Relaxed point defects in MnSi (P213)

Each is one defect in a periodic cell, named by the atoms that it adds and removes. Nearby atoms may have rearranged, and its site needn't be the most stable one. Unless it was free, the lattice is the bulk crystal's, which may come from another functional.

One Mn vacancy (Mn35Si36, net moment 69.8 μB), relaxed in r2SCAN:
71
Lattice="0 9.113 4.5565 9.113 -4.5565 0 4.5565 0 -9.113" pbc="T T T"
Si 12.211 -3.93 -7.614
Si 7.521 0.697 -7.56
Mn 13.024 -1.652 -7.469
Mn 8.459 -1.647 -7.496
Mn 6.2 -0.648 -6.209
Mn 10.765 -0.641 -6.207
Mn 6.189 3.911 -6.212
Si 9.818 -2.981 -6.149
Si 5.257 1.555 -6.146
Si 9.823 1.568 -6.136
Si 8.418 -0.719 -5.276
Si 3.839 3.846 -5.256
Si 8.407 3.84 -5.267
Mn 12.025 -2.935 -5.213
Mn 7.461 1.628 -5.203
Mn 12.052 1.673 -5.199
Mn 7.469 6.205 -5.18
Si 6.127 -1.583 -3.853
Si 10.693 -1.585 -3.854
Mn 5.188 0.624 -3.927
Mn 9.75 0.63 -3.932
Si 6.118 2.973 -3.861
Mn 5.195 5.197 -3.94
Mn 9.753 5.173 -3.917
Si 6.055 7.652 -3.932
Si 10.707 2.97 -3.825
Si 2.981 0.71 -2.994
Si 7.541 0.698 -2.988
Si 2.984 5.27 -2.987
Si 7.522 5.264 -2.987
Mn 8.496 -1.644 -2.905
Mn 3.919 2.908 -2.907
Mn 8.472 2.912 -2.91
Mn 3.964 7.445 -2.908
Mn 6.203 -0.645 -1.648
Mn 10.737 -0.643 -1.648
Si 5.252 1.56 -1.578
Si 9.817 1.576 -1.574
Mn 6.193 3.91 -1.646
Mn 10.762 3.938 -1.644
Si 5.264 6.118 -1.571
Si 9.742 -3.054 -1.455
Si 3.814 -0.69 -0.705
Si 8.412 -0.741 -0.689
Si 3.839 3.854 -0.715
Si 8.401 3.856 -0.701
Si 3.866 8.408 -0.74
Mn 7.447 -2.91 -0.594
Mn 2.901 1.645 -0.645
Mn 7.463 1.639 -0.642
Mn 2.905 6.212 -0.639
Mn 7.468 6.201 -0.639
Mn 5.186 0.628 0.634
Mn 9.74 0.64 0.629
Mn 5.186 5.177 0.639
Mn 9.731 5.206 0.641
Si 6.12 -1.577 0.709
Si 1.553 2.973 0.695
Si 6.131 2.975 0.72
Si 1.563 7.546 0.711
Si 7.537 0.713 1.573
Mn 3.906 2.897 1.632
Si 2.976 5.253 1.567
Si 7.528 5.285 1.594
Mn 3.913 7.462 1.646
Mn 8.471 2.938 1.674
Mn 6.231 3.913 2.943
Mn 1.644 8.52 2.887
Si 0.728 6.15 2.97
Si 5.27 6.12 2.985
Si 8.529 3.972 3.973

One Si vacancy (Mn36Si35, net moment 76.5 μB), relaxed in r2SCAN:
71
Lattice="0 9.113 4.5565 9.113 -4.5565 0 4.5565 0 -9.113" pbc="T T T"
Mn 5.198 0.635 -8.478
Si 12.107 -3.859 -7.54
Mn 13.028 -1.653 -7.47
Mn 8.473 -1.648 -7.467
Si 7.543 0.713 -7.544
Mn 6.202 -0.643 -6.215
Mn 10.736 -0.623 -6.199
Mn 6.184 3.926 -6.17
Si 9.808 -2.988 -6.118
Si 5.269 1.57 -6.131
Si 9.809 1.607 -6.109
Si 8.402 -0.729 -5.257
Si 3.826 3.859 -5.266
Mn 12.022 -2.916 -5.197
Mn 7.498 1.624 -5.187
Mn 12.03 1.649 -5.195
Mn 7.506 6.187 -5.208
Si 6.128 -1.578 -3.859
Si 10.681 -1.577 -3.852
Mn 5.2 0.638 -3.929
Mn 9.739 0.623 -3.919
Si 6.165 3.003 -3.858
Si 10.647 2.972 -3.87
Mn 5.181 5.192 -3.929
Mn 9.754 5.197 -3.917
Si 6.134 7.533 -3.859
Si 2.99 0.714 -2.985
Si 7.543 0.703 -2.976
Si 7.53 5.236 -3.024
Si 2.972 5.264 -2.991
Mn 8.473 -1.653 -2.907
Mn 3.934 2.92 -2.928
Mn 8.464 2.941 -2.923
Mn 3.912 7.467 -2.926
Si 9.82 -2.984 -1.574
Mn 6.189 -0.641 -1.646
Mn 10.754 -0.637 -1.649
Si 5.261 1.582 -1.571
Si 9.816 1.573 -1.57
Mn 6.206 3.917 -1.638
Mn 10.761 3.92 -1.641
Si 5.262 6.122 -1.586
Si 3.849 -0.686 -0.706
Si 8.407 -0.707 -0.702
Si 8.41 3.842 -0.689
Si 3.858 3.858 -0.73
Si 3.855 8.403 -0.707
Mn 7.467 -2.909 -0.635
Mn 7.466 1.639 -0.626
Mn 2.904 1.653 -0.641
Mn 2.916 6.196 -0.629
Mn 7.466 6.177 -0.642
Mn 5.19 0.649 0.639
Mn 9.749 0.63 0.642
Mn 5.194 5.19 0.625
Mn 9.747 5.188 0.642
Si 6.129 -1.554 0.7
Si 1.571 2.987 0.711
Si 6.139 2.99 0.714
Si 1.577 7.536 0.709
Si 7.541 0.706 1.583
Mn 3.925 2.947 1.625
Mn 8.487 2.908 1.647
Si 3.003 5.26 1.602
Si 7.534 5.253 1.58
Mn 3.922 7.482 1.641
Mn 1.649 8.487 2.906
Mn 6.182 3.907 2.951
Si 0.714 6.137 2.987
Si 5.241 6.096 2.971
Si 8.421 3.853 3.845
